Relaxed surfaces of Y3BiO3 (C2/m)

Miller indices refer to the conventional cell with roughly a = 13.2 Å, b = 3.9 Å, c = 11.8 Å, beta = 118.4°. A slab's termination, or an adsorbate's site, needn't be the most stable one. Unless it was free, the lattice is the bulk crystal's, which may come from another functional.

A (100) slab (4 Bi, 12 O and 12 Y atoms), relaxed in r2SCAN:
28
Lattice="3.8974 0 0 0 11.7371 0 0 0 25.3946" pbc="T T F"
O 0 2.158 7.778
Bi 1.949 7.156 8.113
Y 0 4.343 8.466
Y 0 9.68 8.483
Y 1.949 1.479 8.584
O 1.949 10.845 8.739
O 1.949 3.626 9.166
O 0 4.977 10.589
O 0 9.451 10.675
Y 0 7.136 10.906
Y 1.949 10.577 11.182
Bi 0 1.348 11.301
Y 1.949 4.153 11.359
O 1.949 6.836 12.016
O 1.949 10.397 13.379
Y 1.949 1.343 14.036
Bi 0 4.148 14.093
Y 1.949 6.656 14.213
Y 0 10.097 14.488
O 0 7.783 14.719
O 0 0.519 14.806
O 1.949 1.871 16.229
O 1.949 6.389 16.655
Y 1.949 4.017 16.811
Y 0 1.153 16.928
Y 0 7.553 16.911
Bi 1.949 10.077 17.281
O 0 3.339 17.616

A (20-1) slab (4 Bi, 12 O and 12 Y atoms), relaxed in r2SCAN:
28
Lattice="3.8974 0 0 1.9487 10.3679 0 0 0 27.6173" pbc="T T F"
Bi 3.897 7.98 7.564
Y 1.949 1.053 8.402
Y 1.949 5.256 9.246
O 3.897 0.76 9.375
O 1.949 2.794 9.727
Y 1.949 8.875 10.072
O 3.897 4.852 10.181
O 1.949 6.781 10.793
Y 3.897 2.665 10.873
O 3.897 8.889 11.227
Y 3.897 6.534 11.836
O 3.897 0.918 12.536
Y 3.897 10.168 12.988
Bi 1.949 4.18 13.248
Bi 1.949 8.028 14.37
Y 3.897 2.04 14.629
O 1.949 0.922 15.081
Y 3.897 5.673 15.781
O 3.897 3.319 16.39
Y 3.897 9.543 16.744
O 1.949 5.427 16.824
O 3.897 7.356 17.437
Y 1.949 3.332 17.545
O 1.949 9.413 17.89
O 1.949 1.08 18.242
Y 1.949 6.952 18.372
Y 3.897 0.787 19.215
Bi 3.897 4.227 20.053

A (31-2) slab (8 Bi, 24 O and 24 Y atoms), relaxed in r2SCAN:
56
Lattice="8.784 0 0 0.5731 10.5339 0 0 0 26.4707" pbc="T T F"
Bi 6.507 2.72 8.275
O 2.651 2.857 8.251
O 1.792 6.711 8.26
O 0.567 0.069 8.519
Bi 5.561 7.752 8.551
Y 0.636 2.275 8.904
Y 7.837 10.012 8.937
Y 2.921 5.003 8.956
Y 8.565 6.314 9.04
Y 3.917 1.438 9.073
Y 2.293 8.753 9.059
O 0.901 4.462 9.619
O 9.023 8.385 9.797
O 3.442 10.413 10.341
O 0.276 2.034 11.084
O 7.138 10.188 11.052
O 8.103 6.141 11.163
Y 5.094 9.252 11.494
Y 6.895 1.859 11.62
Bi 3.895 3.088 11.705
Bi 2.892 6.84 11.732
Y 0.588 4.366 11.822
Y 6.048 5.691 11.866
Y 8.454 8.262 11.925
Y 1.732 0.717 12.12
O 7.302 3.886 12.438
O 6.387 7.87 12.665
O 0.82 9.851 13.14
O 3.922 10.057 13.33
O 6.566 1.504 13.806
O 5.651 5.488 14.033
Y 2.437 8.657 14.35
Y 4.499 1.112 14.546
Y 6.905 3.683 14.604
Y 3.581 5.008 14.649
Bi 1.278 2.535 14.739
Bi 9.058 6.286 14.766
Y 6.058 7.515 14.851
Y 7.859 0.123 14.977
O 4.85 3.233 15.308
O 3.894 7.34 15.386
O 6.389 9.72 15.419
O 1.3 9.495 16.13
O 3.93 0.989 16.674
O 3.269 4.912 16.852
Y 1.877 0.622 17.412
Y 4.388 3.06 17.43
Y 9.036 7.936 17.397
Y 1.249 4.371 17.514
Y 5.69 9.897 17.534
Y 3.533 7.099 17.567
Bi 7.392 1.623 17.919
O 3.602 9.306 17.951
O 2.378 2.663 18.211
O 1.518 6.517 18.22
Bi 6.446 6.654 18.196
